Relaxed point defects in YBiGeO5 (Pbca)

Each is one defect in a periodic cell, named by the atoms that it adds and removes. Nearby atoms may have rearranged, and its site needn't be the most stable one. Unless it was free, the lattice is the bulk crystal's, which may come from another functional.

Y in place of one O atom (Bi16Ge16O79Y17, charge +1), loosely relaxed in r2SCAN:
128
Lattice="-10.7029 0 0 0 0 -11.0656 0 -15.2741 0" pbc="T T T"
O -9.679 -5.657 -10.793
O -4.345 -5.697 -10.802
O -3.611 -13.403 -10.716
O -9.579 -1.098 -10.676
O -3.667 -8.565 -10.589
O -9.076 -8.508 -10.643
O -4.358 -0.955 -10.6
O -9.079 -13.42 -10.45
Bi -6.978 -11.566 -10.292
Ge -10.684 -8.975 -10.077
Ge -5.24 -9.02 -9.952
Ge -7.988 -1.561 -10.022
Ge -2.798 -1.532 -10.018
Y -0.132 -14.788 -9.671
Y -5.296 -14.425 -9.519
Y -8.108 -6.797 -9.494
Y -2.721 -6.737 -9.524
Bi -10.47 -3.969 -9.446
Bi -5.176 -4.026 -9.449
Bi -2.594 -11.738 -9.315
O -10.649 -10.528 -9.273
O -3.072 -3.097 -9.226
O -5.172 -10.604 -9.101
O -8.355 -3.072 -9.147
O -6.128 -7.871 -8.984
O -0.75 -7.795 -9.032
O -7.181 -0.459 -8.918
O -2.007 -0.411 -8.913
O -0.992 -13.041 -8.603
Y -9.379 -11.931 -8.58
O -1.339 -5.254 -8.462
O -6.914 -13.008 -8.369
O -6.707 -5.321 -8.44
O -3.972 -12.924 -8.094
O -9.372 -5.292 -8.12
O -4.025 -5.321 -8.131
O -3.501 -7.991 -7.732
O -9.92 -0.212 -7.669
O -8.83 -7.992 -7.634
O -4.6 -0.292 -7.624
O -0.356 -2.944 -7.466
O -5.659 -3.077 -7.41
O -7.849 -10.786 -7.306
O -2.289 -10.697 -7.346
Bi -2.477 -3.969 -7.18
Y -2.595 -14.431 -7.067
Bi -5.702 -11.687 -7.082
Y -5.433 -6.821 -7.105
Y -0.063 -6.772 -7.109
Bi -7.8 -4.008 -7.131
Y -7.83 -14.742 -7.025
Ge -8.059 -9.167 -6.575
Ge -2.684 -9.082 -6.643
Ge -5.312 -1.528 -6.604
Ge -0.021 -1.416 -6.614
Bi -0.424 -11.168 -6.085
O -1.092 -8.519 -6.063
O -6.452 -8.657 -6.013
O -1.593 -0.899 -5.988
O -6.357 -13.497 -5.872
O -6.906 -1.084 -5.919
O -7.016 -5.745 -5.83
O -1.677 -5.665 -5.842
O -1.047 -13.348 -5.746
O -3.709 -9.566 -5.276
O -4.255 -1.983 -5.257
O -9.649 -1.901 -5.286
O -9.12 -9.604 -5.187
O -9.069 -14.363 -5.097
O -3.734 -14.358 -5.064
O -9.668 -6.684 -5.078
O -4.294 -6.718 -5.107
Ge -5.323 -13.851 -4.468
Ge -8.076 -6.185 -4.476
Ge -2.726 -6.165 -4.496
Ge -10.646 -13.871 -4.439
Bi -2.779 -11.219 -4.005
Y -5.318 -8.468 -4
Bi -10.469 -3.654 -3.964
Y -2.742 -0.841 -3.965
Y -10.655 -8.421 -3.939
Bi -5.147 -3.645 -3.915
Y -8.098 -0.836 -3.902
O -5.164 -12.196 -3.832
Bi -8.218 -11.333 -3.759
O -8.37 -4.604 -3.694
O -10.365 -12.284 -3.643
O -3.062 -4.63 -3.645
O -6.156 -14.96 -3.39
O -0.764 -15.036 -3.429
O -7.275 -7.346 -3.432
O -1.896 -7.301 -3.447
O -1.356 -2.37 -2.969
O -6.679 -9.981 -2.886
O -1.345 -9.942 -2.918
O -6.706 -2.34 -2.928
O -3.978 -9.87 -2.669
O -9.362 -2.344 -2.65
O -9.371 -9.963 -2.552
O -4.022 -2.351 -2.597
O -8.909 -14.927 -2.059
O -3.505 -14.938 -2.139
O -9.901 -7.28 -2.132
O -4.607 -7.302 -2.141
O -2.355 -12.22 -1.851
O -5.726 -4.607 -1.916
O -0.321 -4.585 -1.949
Bi -5.346 -11.323 -1.806
O -7.83 -12.257 -1.675
Bi -2.455 -3.692 -1.658
Bi -0.255 -11.225 -1.57
Y -7.955 -8.449 -1.55
Y -2.635 -8.396 -1.59
Bi -7.822 -3.702 -1.647
Y -5.43 -0.864 -1.558
Y -0.083 -0.932 -1.623
Ge -2.655 -13.81 -1.09
Ge -5.408 -6.157 -1.086
Ge -0.019 -6.126 -1.091
Ge -8.134 -13.858 -0.894
O -1.068 -14.414 -0.561
O -6.99 -6.661 -0.467
O -1.633 -6.587 -0.508
O -6.569 -14.534 -0.395
O -0.98 -9.418 -0.418
O -6.254 -9.55 -0.286
O -6.941 -2.091 -0.283
O -1.683 -1.939 -0.28

Y in place of one O atom (Bi16Ge16O79Y17, charge +3), loosely relaxed in r2SCAN:
128
Lattice="-10.7029 0 0 0 0 -11.0656 0 -15.2741 0" pbc="T T T"
O -9.533 -5.778 -10.975
O -3.698 -13.32 -10.813
O -4.35 -5.657 -10.786
O -8.996 -13.376 -10.72
O -3.808 -8.515 -10.661
O -9.096 -8.69 -10.643
O -9.677 -0.978 -10.619
O -4.271 -0.902 -10.619
Ge -0.001 -9.149 -10.007
Ge -2.705 -1.462 -10.007
Ge -5.284 -9.163 -9.936
Ge -8.139 -1.367 -9.842
Y -10.648 -14.417 -9.494
Y -5.272 -14.428 -9.488
Y -2.754 -6.792 -9.534
Bi -10.477 -4.085 -9.519
Bi -2.849 -11.661 -9.434
Bi -8.244 -11.639 -9.416
Y -8.12 -6.934 -9.433
Bi -5.153 -3.962 -9.415
O -10.426 -10.704 -9.193
O -8.333 -3.037 -9.249
O -3.036 -3.038 -9.225
O -4.858 -10.636 -9.055
O -0.777 -7.927 -9.017
O -1.869 -0.326 -8.966
O -6.168 -8.035 -8.911
O -7.231 -0.257 -8.869
O -6.663 -12.909 -8.474
O -6.715 -5.35 -8.492
O -1.355 -5.31 -8.501
O -1.327 -12.97 -8.445
O -9.385 -5.381 -8.203
O -3.992 -12.984 -8.144
O -9.367 -12.93 -8.105
O -4.032 -5.286 -8.138
O -3.464 -7.957 -7.687
O -9.859 -0.356 -7.709
O -4.539 -0.39 -7.66
O -8.89 -8.022 -7.643
O -0.307 -3.049 -7.533
O -7.616 -10.662 -7.413
O -2.346 -10.702 -7.411
O -5.757 -3.043 -7.413
Bi -7.838 -4.005 -7.227
Bi -2.439 -3.959 -7.203
Y -2.606 -14.486 -7.115
Y -7.963 -14.38 -7.085
Bi -5.522 -11.639 -7.143
Bi -0.234 -11.627 -7.148
Y -5.394 -6.812 -7.103
Y -0.137 -6.822 -7.133
Ge -10.701 -1.502 -6.674
Ge -8.031 -9.143 -6.595
Ge -2.684 -9.13 -6.643
Ge -5.393 -1.488 -6.592
O -1.103 -8.608 -6.017
O -1.582 -1.009 -6.026
O -6.942 -0.903 -5.967
O -6.542 -8.474 -5.893
O -6.374 -13.331 -5.833
O -1.06 -13.331 -5.827
O -6.995 -5.69 -5.82
O -1.681 -5.668 -5.82
O -9.103 -9.665 -5.27
O -3.744 -9.579 -5.282
O -9.649 -1.95 -5.304
O -4.369 -2.024 -5.215
O -3.743 -14.417 -5.118
O -9.107 -14.248 -5.084
O -9.711 -6.761 -5.125
O -4.298 -6.73 -5.079
Ge -8.123 -6.23 -4.599
Ge -5.293 -13.821 -4.519
Ge -0.006 -13.778 -4.478
Ge -2.73 -6.164 -4.465
Y -10.696 -8.558 -4.073
Bi -2.865 -11.278 -3.974
Y -5.286 -8.525 -3.998
Y -2.715 -0.867 -4.017
Y -8.095 -0.7 -4.031
Bi -8.282 -11.346 -3.925
Bi -10.524 -3.602 -3.948
Bi -5.143 -3.629 -3.83
O -4.931 -12.253 -3.737
O -10.391 -12.222 -3.646
O -8.469 -4.726 -3.626
O -3.099 -4.637 -3.598
O -0.789 -14.954 -3.445
O -6.142 -14.861 -3.398
O -1.863 -7.302 -3.424
O -7.578 -7.318 -3.248
O -6.634 -10.057 -2.962
O -1.342 -9.957 -2.952
O -1.347 -2.334 -2.942
O -6.668 -2.146 -2.875
O -9.418 -2.166 -2.691
O -4.004 -9.994 -2.636
O -9.393 -9.937 -2.62
O -4.04 -2.363 -2.509
O -3.377 -14.944 -2.158
O -4.584 -7.326 -2.187
O -8.779 -14.928 -2.086
O -2.345 -12.217 -1.932
O -0.279 -4.629 -1.908
O -7.719 -12.163 -1.839
O -6.115 -4.825 -1.805
Bi -5.465 -11.464 -1.698
Y -8.229 -5.799 -1.702
Bi -0.265 -11.288 -1.628
Y -2.655 -8.497 -1.584
Bi -2.391 -3.653 -1.586
Y -5.309 -0.663 -1.569
Y -0.118 -0.729 -1.569
Y -7.826 -8.979 -1.416
Bi -7.895 -2.979 -1.448
Ge -0.184 -6.4 -1.316
Ge -7.968 -13.763 -1.05
Ge -2.624 -13.768 -1.087
Ge -5.331 -6.256 -1.034
O -6.328 -14.159 -0.488
O -1.031 -14.236 -0.468
O -1.742 -6.605 -0.491
O -6.889 -7.023 -0.449
O -1.039 -9.539 -0.332
O -1.652 -1.908 -0.312
O -6.287 -9.858 -0.179
O -7.007 -1.582 -0.192

Y in place of one O atom (Bi16Ge16O79Y17, charge +5), loosely relaxed in r2SCAN:
128
Lattice="-10.7029 0 0 0 0 -11.0656 0 -15.2741 0" pbc="T T T"
O -4.3 -5.559 -10.861
O -3.687 -13.333 -10.827
O -8.973 -13.32 -10.716
O -3.924 -8.438 -10.688
O -9.582 -8.275 -10.701
O -9.699 -0.941 -10.602
O -4.29 -0.9 -10.582
Ge -5.381 -9.13 -9.957
Ge -2.704 -1.432 -10.004
Ge -0.24 -9.213 -9.854
Ge -8.156 -1.314 -9.828
Y -10.643 -14.356 -9.504
Y -5.279 -14.41 -9.476
Bi -2.889 -11.648 -9.458
Y -2.843 -6.765 -9.503
Bi -8.192 -11.631 -9.368
Y -8.05 -6.816 -9.418
Bi -10.523 -3.964 -9.42
Bi -5.133 -3.87 -9.434
O -8.362 -2.987 -9.249
O -3.014 -3.012 -9.213
O -10.361 -10.679 -9.132
O -4.937 -10.637 -9.132
O -1.835 -0.323 -8.963
O -6.202 -7.983 -8.885
O -0.99 -7.97 -8.897
O -7.242 -0.213 -8.855
O -1.337 -12.939 -8.451
O -6.712 -5.272 -8.521
O -1.38 -5.285 -8.483
O -6.658 -12.888 -8.428
O -3.997 -12.964 -8.152
O -9.397 -5.349 -8.235
O -4.054 -5.237 -8.153
O -9.355 -12.89 -8.063
O -8.995 -8.071 -7.808
O -3.546 -7.926 -7.696
O -9.844 -0.328 -7.717
O -4.533 -0.363 -7.64
O -2.348 -10.633 -7.46
O -0.305 -3.039 -7.469
O -7.524 -10.545 -7.377
O -5.751 -2.985 -7.426
Bi -2.48 -3.956 -7.171
Bi -7.807 -3.927 -7.221
Y -2.618 -14.465 -7.122
Y -7.944 -14.35 -7.053
Bi -5.487 -11.6 -7.13
Bi -0.269 -11.632 -7.104
Y -0.16 -6.805 -7.125
Y -5.389 -6.731 -7.113
Ge -2.734 -9.089 -6.654
Ge -0.018 -1.442 -6.702
Ge -8.17 -9.079 -6.617
Ge -5.375 -1.453 -6.558
O -1.196 -8.529 -5.97
O -1.588 -1 -6.025
O -6.931 -0.882 -5.937
O -1.059 -13.363 -5.823
O -6.354 -13.278 -5.796
O -6.901 -8.077 -5.804
O -1.645 -5.604 -5.766
O -6.832 -5.46 -5.829
O -3.874 -9.578 -5.362
O -9.209 -9.716 -5.321
O -9.56 -6.884 -5.259
O -9.641 -1.925 -5.329
O -4.363 -2.016 -5.18
O -3.735 -14.416 -5.097
O -9.101 -14.262 -5.064
O -4.28 -6.716 -5.103
Ge -7.925 -6.412 -4.82
Ge -5.275 -13.798 -4.49
Ge -0.011 -13.812 -4.472
Ge -2.724 -6.158 -4.45
Bi -10.389 -3.529 -4.13
Bi -8.317 -11.388 -3.97
Bi -2.893 -11.228 -3.974
Y -5.291 -8.461 -3.983
Y 0 -8.511 -4.029
Y -2.7 -0.868 -4.021
Y -8.043 -0.667 -3.982
O -8.483 -4.799 -3.832
Bi -5.195 -3.671 -3.848
O -4.9 -12.26 -3.655
O -10.409 -12.27 -3.622
O -3.157 -4.642 -3.585
O -0.762 -15.024 -3.458
O -6.13 -14.842 -3.374
O -1.885 -7.285 -3.39
O -7.314 -7.259 -3.326
O -6.668 -10.025 -3.01
O -1.291 -2.424 -2.963
O -1.354 -9.936 -2.911
O -6.629 -2.13 -2.841
O -4.032 -9.943 -2.653
O -9.386 -2.237 -2.674
O -9.399 -10.026 -2.648
O -4.044 -2.428 -2.427
O -3.348 -14.983 -2.153
O -4.575 -7.286 -2.185
O -8.768 -14.951 -2.051
O -9.828 -7.338 -2.127
O -2.349 -12.236 -1.983
O -7.689 -12.204 -1.911
Y -8.211 -5.777 -1.944
O -6.082 -4.781 -1.864
Bi -5.531 -11.399 -1.69
Bi -0.291 -11.325 -1.639
Y -7.895 -8.881 -1.59
Y -2.691 -8.485 -1.589
Bi -2.469 -3.608 -1.639
Y -0.1 -0.739 -1.556
Y -5.296 -0.627 -1.541
Bi -7.817 -2.99 -1.389
Ge -2.616 -13.77 -1.105
Ge -7.958 -13.753 -1.044
Ge -5.346 -6.219 -1.041
O -1.012 -14.218 -0.493
O -6.322 -14.141 -0.47
Ge -10.546 -6.973 -0.546
O -6.936 -6.928 -0.473
O -1.547 -6.74 -0.407
O -1.715 -1.889 -0.356
O -6.498 -9.743 -0.157
O -1.179 -9.609 -0.238
O -7.004 -1.543 -0.163
O -9.526 -5.587 -0.049

Y in place of one O atom (Bi16Ge16O79Y17, charge -1), loosely relaxed in r2SCAN:
128
Lattice="-10.7029 0 0 0 0 -11.0656 0 -15.2741 0" pbc="T T T"
O -9.072 -13.471 -10.764
O -3.698 -13.371 -10.765
O -4.336 -5.723 -10.792
O -9.697 -5.618 -10.726
O -3.738 -8.617 -10.636
O -9.184 -8.382 -10.636
O -9.654 -1.005 -10.616
O -4.326 -0.998 -10.573
Ge -10.7 -9.085 -10.045
Ge -5.323 -9.09 -9.981
Ge -8.06 -1.491 -10.007
Ge -2.729 -1.465 -9.964
Y -10.674 -14.509 -9.518
Y -5.27 -14.461 -9.473
Bi -8.257 -11.656 -9.498
Bi -2.905 -11.657 -9.484
Y -8.089 -6.756 -9.507
Y -2.76 -6.83 -9.515
Bi -5.127 -3.997 -9.452
Bi -10.5 -3.935 -9.406
O -4.998 -10.676 -9.218
O -10.315 -10.597 -9.152
O -8.375 -3.045 -9.184
O -3.031 -3.031 -9.147
O -0.85 -7.986 -8.965
O -7.234 -0.359 -8.954
O -6.112 -7.914 -8.948
O -1.936 -0.301 -8.918
O -1.325 -12.963 -8.484
O -6.695 -5.281 -8.457
O -1.36 -5.312 -8.47
O -6.679 -12.99 -8.446
O -4.017 -5.31 -8.155
O -9.376 -12.97 -8.149
O -3.971 -12.963 -8.146
O -9.382 -5.261 -8.101
O -8.869 -7.933 -7.715
O -3.476 -7.949 -7.654
O -9.921 -0.415 -7.71
O -7.639 -10.577 -7.553
O -4.552 -0.282 -7.598
O -2.32 -10.645 -7.451
O -5.666 -3.027 -7.449
O -0.422 -3.017 -7.409
Bi -0.225 -11.625 -7.256
Bi -5.57 -11.613 -7.197
Y -0.088 -6.805 -7.158
Bi -2.472 -3.998 -7.155
Bi -7.802 -3.944 -7.159
Y -8.002 -14.508 -7.11
Y -5.408 -6.771 -7.095
Y -2.586 -14.381 -7.021
Ge -8.043 -9.073 -6.667
Ge -2.662 -9.105 -6.597
Ge -5.363 -1.479 -6.607
Ge -0.036 -1.473 -6.567
O -1.092 -8.517 -5.995
O -6.562 -8.367 -6
O -6.965 -1.013 -6.005
O -1.61 -0.901 -5.986
O -6.428 -13.382 -5.792
O -1.645 -5.709 -5.784
O -6.925 -5.571 -5.786
O -1.015 -13.129 -5.659
O -9.127 -9.65 -5.347
O -3.784 -9.577 -5.301
O -9.698 -2.103 -5.265
O -9.198 -14.649 -5.204
O -9.565 -6.653 -5.165
O -4.316 -1.939 -5.244
O -4.303 -6.698 -5.059
O -3.764 -14.277 -5.016
Bi -7.336 -11.252 -4.497
Ge -7.999 -6.136 -4.489
Ge -5.386 -13.89 -4.43
Ge -2.741 -6.146 -4.446
Ge -10.523 -13.832 -4.242
Y -10.413 -11.124 -4.13
Y -5.331 -8.495 -3.988
Y -8.125 -0.925 -3.99
Y -10.686 -8.153 -3.947
Bi -10.53 -3.704 -3.856
Bi -5.141 -3.645 -3.915
Y -2.726 -0.833 -3.943
Bi -3.051 -11.364 -3.848
O -8.396 -4.614 -3.64
O -3.039 -4.588 -3.637
O -5.324 -12.318 -3.548
O -0.754 -15.15 -3.449
O -6.159 -15.082 -3.42
O -1.389 -9.971 -3.42
O -7.242 -7.301 -3.418
O -1.916 -7.236 -3.335
O -6.707 -2.386 -2.922
O -1.385 -2.373 -2.904
O -6.717 -9.946 -2.797
O -9.484 -9.721 -2.695
O -4.071 -9.986 -2.582
O -9.395 -2.383 -2.583
O -4.04 -2.335 -2.598
O -8.783 -15.012 -2.132
O -3.477 -14.986 -2.102
O -4.568 -7.369 -2.119
O -9.876 -7.103 -2.146
O -2.484 -12.22 -1.906
O -5.691 -4.641 -1.914
O -0.419 -4.558 -1.781
O -7.721 -12.224 -1.678
Y -2.595 -8.584 -1.584
Y -8.027 -8.433 -1.565
Bi -7.813 -3.697 -1.628
Bi -2.513 -3.644 -1.589
Y -0.087 -0.865 -1.56
Bi -5.665 -11.275 -1.471
Y -5.418 -0.872 -1.544
Bi -10.013 -11.257 -1.187
Ge -7.978 -13.876 -1.055
Ge -2.655 -13.776 -1.107
Ge -5.379 -6.199 -1.091
Ge -0.053 -6.119 -0.995
O -1.102 -14.366 -0.463
O -6.973 -6.669 -0.464
O -6.397 -14.387 -0.442
O -0.968 -9.649 -0.371
O -1.596 -6.782 -0.437
O -7.015 -1.982 -0.294
O -1.686 -1.951 -0.259
O -6.446 -9.548 -0.219

Y in place of one O atom (Bi16Ge16O79Y17, charge -3), loosely relaxed in r2SCAN:
128
Lattice="-10.7029 0 0 0 0 -11.0656 0 -15.2741 0" pbc="T T T"
O -9.722 -5.657 -10.753
O -4.382 -5.731 -10.783
O -3.663 -13.4 -10.724
O -9.572 -0.914 -10.672
O -3.631 -8.577 -10.565
O -9.084 -8.511 -10.597
O -4.345 -0.978 -10.565
Ge -10.672 -9.063 -9.982
Ge -5.236 -9.109 -9.977
Ge -8.023 -1.496 -10.047
Ge -2.778 -1.536 -9.993
Y -5.367 -14.342 -9.537
Y -8.078 -6.776 -9.545
Y -2.748 -6.793 -9.52
Bi -5.163 -4.016 -9.489
Y -0.116 -14.71 -9.408
Bi -10.516 -3.973 -9.408
Bi -2.662 -11.725 -9.333
O -3.046 -3.154 -9.287
O -8.363 -3.071 -9.261
O -4.93 -10.648 -9.145
O -6.1 -7.921 -8.978
O -0.746 -7.786 -9.037
O -7.123 -0.451 -8.977
O -10.62 -10.462 -8.946
O -1.952 -0.577 -8.785
O -1.394 -13.176 -8.475
O -6.71 -5.301 -8.464
O -1.379 -5.289 -8.468
O -9.318 -13.641 -8.425
Y -8.93 -11.656 -8.386
O -6.774 -12.948 -8.337
O -4.047 -5.328 -8.17
O -4.01 -12.976 -8.134
O -9.37 -5.257 -8.139
O -3.513 -7.952 -7.685
O -8.781 -7.838 -7.689
O -9.829 -0.73 -7.722
O -4.622 -0.298 -7.65
O -5.64 -3.074 -7.457
O -2.351 -10.687 -7.333
O -7.497 -10.468 -7.31
O -0.412 -3.175 -7.299
Bi -5.537 -11.688 -7.189
Bi -2.525 -3.991 -7.171
Bi -7.799 -3.933 -7.188
Y -7.945 -14.654 -7.145
Y -2.651 -14.453 -7.069
Y -5.428 -6.774 -7.114
Y -0.073 -6.743 -7.132
Ge -2.71 -9.083 -6.614
Ge -7.999 -8.944 -6.577
Ge -5.348 -1.513 -6.623
Ge -0.029 -1.603 -6.531
Bi -0.435 -11.245 -6.11
O -1.164 -8.403 -6.056
O -6.971 -1.156 -6
O -6.484 -8.366 -5.886
O -1.55 -0.944 -5.912
O -6.477 -13.428 -5.77
O -6.995 -5.594 -5.802
O -1.67 -5.616 -5.828
O -1.13 -13.372 -5.695
O -9.212 -9.453 -5.397
O -4.273 -2.004 -5.29
O -9.179 -14.599 -5.184
O -3.756 -9.507 -5.249
O -9.657 -2.103 -5.198
O -3.795 -14.372 -5.077
O -9.632 -6.633 -5.106
O -4.295 -6.622 -5.093
Ge -10.651 -13.927 -4.486
Ge -8.046 -6.155 -4.472
Ge -2.713 -6.125 -4.474
Ge -5.38 -13.806 -4.43
Bi -8.153 -11.286 -4.078
Y -10.701 -8.423 -4.005
Y -8.054 -0.928 -3.976
Y -2.776 -0.805 -3.953
Bi -2.877 -11.225 -3.902
Y -5.282 -8.427 -3.938
Bi -10.507 -3.714 -3.871
Bi -5.134 -3.666 -3.917
O -10.189 -12.338 -3.792
O -4.945 -12.206 -3.774
O -8.397 -4.623 -3.624
O -3.017 -4.573 -3.641
O -5.993 -15.175 -3.49
O -0.795 -14.968 -3.361
O -7.253 -7.283 -3.384
O -1.882 -7.222 -3.404
O -6.701 -9.963 -2.995
O -1.395 -9.805 -2.942
O -6.704 -2.409 -2.933
O -1.346 -2.334 -2.923
O -7.23 -12.826 -2.805
O -9.395 -9.937 -2.812
O -4.035 -9.875 -2.611
O -9.382 -2.391 -2.568
O -4.016 -2.352 -2.62
O -8.779 -15.059 -2.176
O -4.532 -7.238 -2.157
O -3.414 -15.026 -2.055
O -9.928 -7.301 -2.112
O -2.441 -12.252 -1.873
O -5.687 -4.599 -1.89
O -0.354 -4.587 -1.829
Bi -5.589 -11.307 -1.682
Bi -0.179 -11.221 -1.692
Y -7.991 -8.533 -1.575
Y -2.623 -8.455 -1.559
Bi -7.82 -3.706 -1.612
Bi -2.46 -3.637 -1.622
Y -5.398 -0.88 -1.554
Y -0.04 -0.831 -1.577
Ge -7.879 -13.744 -1.363
Ge -2.636 -13.803 -1.05
Ge -5.421 -6.178 -1.091
Ge -0.048 -6.169 -1.051
O -6.396 -14.428 -0.56
O -7.038 -6.622 -0.518
O -1.655 -6.639 -0.48
O -1.032 -14.334 -0.443
O -0.926 -9.527 -0.35
O -6.137 -9.328 -0.422
O -6.983 -2.019 -0.324
O -1.662 -1.913 -0.27
Bi -8.248 -11.523 -0.115

Y in place of one O atom (Bi16Ge16O79Y17, charge +2, atomic moments summing to 0.9 μB), loosely relaxed in r2SCAN:
128
Lattice="-10.7029 0 0 0 0 -11.0656 0 -15.2741 0" pbc="T T T"
O -9.485 -5.757 -11.017
O -6.785 -1.766 -11.012
O -9.06 -13.272 -10.775
O -3.736 -13.286 -10.832
O -4.29 -5.664 -10.805
O -9.091 -8.677 -10.655
O -3.797 -8.522 -10.666
O -9.568 -0.833 -10.565
O -4.174 -0.838 -10.626
Ge -5.289 -9.153 -9.955
Ge -10.691 -9.144 -10.012
Ge -2.647 -1.464 -10
Ge -8.057 -1.351 -9.792
Y -10.634 -14.389 -9.497
Y -5.268 -14.444 -9.47
Y -8.115 -6.905 -9.457
Y -2.734 -6.793 -9.545
Bi -10.489 -4.065 -9.512
Bi -5.155 -3.958 -9.453
Bi -2.861 -11.658 -9.443
Bi -8.229 -11.611 -9.415
O -10.397 -10.686 -9.178
O -3.043 -3.029 -9.222
O -4.882 -10.642 -9.084
O -8.43 -2.975 -9.136
O -0.77 -7.931 -9.017
O -6.167 -8.027 -8.925
O -1.824 -0.339 -8.935
O -7.21 -0.225 -8.784
O -6.658 -12.902 -8.465
O -6.722 -5.332 -8.521
O -1.363 -5.312 -8.491
O -1.33 -12.954 -8.444
O -9.395 -5.371 -8.199
O -4.039 -5.292 -8.151
O -3.987 -12.986 -8.147
O -9.354 -12.904 -8.109
O -8.882 -8.021 -7.667
O -3.46 -7.965 -7.698
O -4.514 -0.389 -7.652
O -9.899 -0.273 -7.678
O -0.386 -3 -7.604
O -5.764 -3.015 -7.458
O -7.611 -10.661 -7.407
O -2.354 -10.702 -7.42
Bi -7.829 -3.998 -7.208
Bi -2.474 -3.962 -7.206
Y -2.592 -14.488 -7.104
Y -7.976 -14.36 -7.05
Bi -5.517 -11.64 -7.144
Bi -0.237 -11.62 -7.148
Y -5.393 -6.813 -7.122
Y -0.14 -6.823 -7.139
Ge -0.016 -1.485 -6.711
Ge -8.034 -9.136 -6.603
Ge -2.69 -9.135 -6.644
Ge -5.38 -1.488 -6.589
O -1.102 -8.622 -6.029
O -1.581 -1.007 -6
O -6.928 -0.895 -5.965
O -6.534 -8.492 -5.905
O -6.99 -5.732 -5.862
O -6.379 -13.311 -5.804
O -1.049 -13.33 -5.819
O -1.694 -5.67 -5.813
O -9.606 -2.019 -5.436
O -9.108 -9.668 -5.281
O -3.742 -9.597 -5.282
O -9.703 -6.822 -5.155
O -4.386 -2.027 -5.205
O -3.746 -14.397 -5.116
O -9.114 -14.275 -5.05
O -4.301 -6.756 -5.097
Ge -8.124 -6.256 -4.638
Ge -5.301 -13.835 -4.494
Ge -0.013 -13.794 -4.46
Ge -2.751 -6.165 -4.46
Y -0.003 -8.57 -4.081
Bi -2.872 -11.305 -3.961
Y -5.281 -8.529 -4.006
Bi -10.552 -3.616 -4.032
Y -2.764 -0.885 -4.002
Y -8.085 -0.753 -4.039
Bi -8.275 -11.346 -3.926
O -4.937 -12.269 -3.704
O -8.506 -4.738 -3.729
Bi -5.257 -3.621 -3.726
O -10.383 -12.232 -3.641
O -3.168 -4.668 -3.571
O -6.136 -14.903 -3.389
O -0.826 -14.947 -3.422
O -1.87 -7.321 -3.445
O -7.511 -7.29 -3.28
O -6.642 -10.048 -2.957
O -1.398 -2.35 -2.961
O -1.339 -9.976 -2.95
O -9.511 -2.152 -2.888
O -6.769 -2.149 -2.74
O -3.997 -10.012 -2.629
O -9.387 -9.94 -2.619
O -4.075 -2.372 -2.475
O -3.431 -14.951 -2.158
O -4.545 -7.38 -2.189
O -8.799 -14.949 -2.088
O -0.272 -4.631 -1.953
O -7.692 -12.21 -1.883
O -2.331 -12.248 -1.936
O -5.991 -4.854 -1.859
Bi -5.48 -11.444 -1.683
Y -8.117 -5.667 -1.745
Bi -0.255 -11.309 -1.627
Y -2.622 -8.503 -1.59
Bi -2.387 -3.685 -1.608
Y -0.112 -0.751 -1.578
Y -7.837 -8.893 -1.45
Y -5.359 -0.727 -1.513
Ge -0.101 -6.39 -1.327
Bi -8.182 -2.82 -1.291
Ge -2.657 -13.795 -1.087
Ge -5.268 -6.277 -1.051
Ge -8.004 -13.773 -1.048
O -1.075 -14.286 -0.456
O -6.853 -6.98 -0.459
O -1.666 -6.632 -0.492
O -6.405 -14.233 -0.432
O -1.034 -9.568 -0.321
O -1.575 -1.958 -0.276
O -6.307 -9.811 -0.206
